Relaxed structures from a DFT study of B2 adsorbed on Si-terminated TaSi2(10-12)

They can include metastable forms and reference structures, such as a clean host or a free molecule. Learned potentials proposed many of the starting structures, and made any amorphous part.

A slab (B2Si60Ta27), relaxed in rev-vdW-DF2 with the first 45 atoms held:
89
Lattice="14.3049 0 0 -4.6427 10.6756 0 0 0 22.5" pbc="T T F"
Si 10.787 1.638 6
Si 6.519 2.264 6.038
Si -0.298 5.197 6
Si 9.74 5.822 6.038
Si 2.923 8.755 6
Si -1.344 9.381 6.038
Si 13.721 0.529 6.488
Si 2.636 4.087 6.488
Si 5.857 7.646 6.488
Ta 8.317 0.564 6.88
Si 4.068 1.101 6.86
Ta 11.538 4.123 6.88
Si 7.289 4.66 6.86
Ta 0.454 7.681 6.88
Si 10.509 8.218 6.86
Ta 0.257 3.004 7.31
Ta 3.478 6.563 7.31
Ta 6.698 10.121 7.31
Ta 1.67 0.107 7.74
Ta 4.891 3.665 7.74
Ta 8.112 7.224 7.74
Si 9.069 3.049 7.759
Si -2.015 6.607 7.759
Si 1.205 10.166 7.759
Si 12.182 1.921 8.132
Si 1.098 5.48 8.132
Si 4.319 9.038 8.132
Si 6.761 2.045 8.581
Si 2.493 2.671 8.62
Si 9.981 5.604 8.581
Si 5.714 6.229 8.62
Si -1.103 9.162 8.581
Si 8.935 9.788 8.62
Si 9.695 0.936 9.069
Si -1.389 4.494 9.069
Si 1.831 8.053 9.069
Si 0.042 1.508 9.442
Si 3.263 5.067 9.442
Si 6.483 8.625 9.442
Ta 4.291 0.971 9.461
Ta 7.512 4.53 9.461
Ta 10.733 8.088 9.461
Ta 10.536 3.411 9.891
Ta -0.548 6.97 9.891
Ta 2.672 10.528 9.891
Ta 11.956 0.514 10.345
Si 5.041 3.441 10.308
Ta 0.862 4.062 10.3
Si 8.265 7.003 10.333
Ta 4.08 7.62 10.28
Si -2.791 10.57 10.311
Si 8.184 2.32 10.688
Si 11.408 5.875 10.696
Si 0.308 9.441 10.698
Si 12.761 3.081 11.194
Si 1.69 6.631 11.163
Si 9.205 9.602 11.157
Si 4.922 10.176 11.152
Si 2.727 2.467 11.254
Si 5.915 6.028 11.283
Si 5.635 1.344 11.711
Si 8.884 4.911 11.706
Si -2.233 8.475 11.757
Ta 0.315 1.454 11.973
Ta 3.514 4.969 12.028
Ta 6.744 8.502 12.114
Si 10.388 1.912 12.162
Si -0.674 5.474 12.203
Si 2.53 9.038 12.195
Ta 3.319 0.232 12.411
Ta 6.546 3.754 12.376
Ta 9.763 7.349 12.425
Ta 7.908 0.906 12.823
Ta 11.141 4.442 12.832
Ta 0.043 8.031 12.835
Si 1.128 3.826 12.95
Si 4.316 7.424 12.916
Si 12.339 0.208 13.046
Si -3.811 9.889 13.247
Si 4.148 2.66 13.251
Si 7.283 5.981 13.404
Si 12.717 2.544 13.608
Si 8.88 3.27 13.614
Si 1.685 6.206 13.564
Si -2.182 6.806 13.624
B 8.621 9.06 13.646
Si 4.959 9.84 13.574
Si 1.007 10.427 13.616
B 7.994 7.63 13.909

A slab (B2Si60Ta27), relaxed in rev-vdW-DF2 with the first 45 atoms held:
89
Lattice="14.3049 0 0 -4.6427 10.6756 0 0 0 22.5" pbc="T T F"
Si 10.787 1.638 6
Si 6.519 2.264 6.038
Si -0.298 5.197 6
Si 9.74 5.822 6.038
Si 2.923 8.755 6
Si -1.344 9.381 6.038
Si 13.721 0.529 6.488
Si 2.636 4.087 6.488
Si 5.857 7.646 6.488
Ta 8.317 0.564 6.88
Si 4.068 1.101 6.86
Ta 11.538 4.123 6.88
Si 7.289 4.66 6.86
Ta 0.454 7.681 6.88
Si 10.509 8.218 6.86
Ta 0.257 3.004 7.31
Ta 3.478 6.563 7.31
Ta 6.698 10.121 7.31
Ta 1.67 0.107 7.74
Ta 4.891 3.665 7.74
Ta 8.112 7.224 7.74
Si 9.069 3.049 7.759
Si -2.015 6.607 7.759
Si 1.205 10.166 7.759
Si 12.182 1.921 8.132
Si 1.098 5.48 8.132
Si 4.319 9.038 8.132
Si 6.761 2.045 8.581
Si 2.493 2.671 8.62
Si 9.981 5.604 8.581
Si 5.714 6.229 8.62
Si -1.103 9.162 8.581
Si 8.935 9.788 8.62
Si 9.695 0.936 9.069
Si -1.389 4.494 9.069
Si 1.831 8.053 9.069
Si 0.042 1.508 9.442
Si 3.263 5.067 9.442
Si 6.483 8.625 9.442
Ta 4.291 0.971 9.461
Ta 7.512 4.53 9.461
Ta 10.733 8.088 9.461
Ta 10.536 3.411 9.891
Ta -0.548 6.97 9.891
Ta 2.672 10.528 9.891
Ta 11.929 0.509 10.283
Si 5.048 3.438 10.317
Ta 0.866 4.07 10.33
Si 8.278 7.006 10.316
Ta 4.09 7.637 10.296
Si -2.816 10.574 10.327
Si 8.174 2.319 10.693
Si 11.406 5.882 10.715
Si 0.316 9.43 10.7
Si 2.725 2.455 11.178
Si 12.756 3.082 11.23
Si 1.693 6.626 11.152
Si 4.91 10.188 11.153
Si 5.929 6.017 11.251
Si 9.148 9.604 11.302
Si 5.638 1.342 11.727
Si 8.885 4.919 11.721
Si -2.243 8.519 11.757
Ta 0.261 1.416 11.946
Ta 3.516 4.977 12.024
Ta 6.723 8.528 12.028
Si 10.345 1.917 12.149
Si -0.686 5.484 12.229
Si 2.534 9.061 12.202
Ta 6.552 3.782 12.394
Ta 9.76 7.356 12.403
Ta 3.287 0.268 12.455
Ta 7.899 0.914 12.835
Ta 0.05 8.038 12.844
Si 12.159 0.388 12.932
Ta 11.152 4.45 12.861
Si 4.345 7.458 12.924
Si 1.225 4.017 13.034
Si 4.112 2.697 13.211
Si 7.368 6.228 13.236
Si -3.691 9.838 13.37
Si 8.877 3.306 13.627
Si 1.932 6.483 13.578
Si -2.206 6.854 13.633
Si 5.006 9.878 13.57
Si 1.008 10.418 13.645
B 1.655 1.194 13.824
Si 12.926 2.663 13.81
B 0.607 2.426 14.061

A slab (B2Si60Ta27), relaxed in rev-vdW-DF2 with the first 45 atoms held:
89
Lattice="14.3049 0 0 -4.6427 10.6756 0 0 0 22.5" pbc="T T F"
Si 10.787 1.638 6
Si 6.519 2.264 6.038
Si -0.298 5.197 6
Si 9.74 5.822 6.038
Si 2.923 8.755 6
Si -1.344 9.381 6.038
Si 13.721 0.529 6.488
Si 2.636 4.087 6.488
Si 5.857 7.646 6.488
Ta 8.317 0.564 6.88
Si 4.068 1.101 6.86
Ta 11.538 4.123 6.88
Si 7.289 4.66 6.86
Ta 0.454 7.681 6.88
Si 10.509 8.218 6.86
Ta 0.257 3.004 7.31
Ta 3.478 6.563 7.31
Ta 6.698 10.121 7.31
Ta 1.67 0.107 7.74
Ta 4.891 3.665 7.74
Ta 8.112 7.224 7.74
Si 9.069 3.049 7.759
Si -2.015 6.607 7.759
Si 1.205 10.166 7.759
Si 12.182 1.921 8.132
Si 1.098 5.48 8.132
Si 4.319 9.038 8.132
Si 6.761 2.045 8.581
Si 2.493 2.671 8.62
Si 9.981 5.604 8.581
Si 5.714 6.229 8.62
Si -1.103 9.162 8.581
Si 8.935 9.788 8.62
Si 9.695 0.936 9.069
Si -1.389 4.494 9.069
Si 1.831 8.053 9.069
Si 0.042 1.508 9.442
Si 3.263 5.067 9.442
Si 6.483 8.625 9.442
Ta 4.291 0.971 9.461
Ta 7.512 4.53 9.461
Ta 10.733 8.088 9.461
Ta 10.536 3.411 9.891
Ta -0.548 6.97 9.891
Ta 2.672 10.528 9.891
Ta 11.946 0.522 10.31
Si 5.046 3.453 10.315
Ta 0.854 4.089 10.319
Si 8.275 6.991 10.3
Ta 4.087 7.605 10.313
Si -2.83 10.552 10.288
Si 8.18 2.311 10.745
Si 11.395 5.888 10.706
Si 0.265 9.445 10.714
Si 4.937 10.144 11.111
Si 2.707 2.485 11.203
Si 12.779 3.089 11.175
Si 5.955 6.003 11.215
Si 1.681 6.641 11.19
Si 9.167 9.572 11.214
Si 5.653 1.361 11.691
Si 8.866 4.906 11.721
Si -2.215 8.486 11.73
Si 2.477 8.949 11.949
Ta 0.301 1.425 12.022
Ta 3.522 5.021 12.044
Ta 6.789 8.508 11.996
Si 10.417 1.92 12.204
Si -0.692 5.498 12.209
Ta 3.256 0.276 12.378
Ta 6.535 3.787 12.395
Ta 9.768 7.345 12.383
Ta 11.121 4.46 12.849
Si 12.327 0.293 12.937
Ta 7.874 0.787 12.887
Ta 0.072 8.09 12.904
Si 1.148 3.777 12.978
Si 4.533 7.467 13.027
Si 4.106 2.731 13.209
Si 7.325 6.236 13.238
Si -3.756 9.784 13.239
Si 5.285 10.026 13.501
Si 12.796 2.699 13.588
Si 8.838 3.275 13.616
Si 1.558 6.081 13.596
Si -2.228 6.871 13.626
Si 5.307 0.037 13.79
B 3.52 9.101 13.856
B 1.947 9.212 13.94
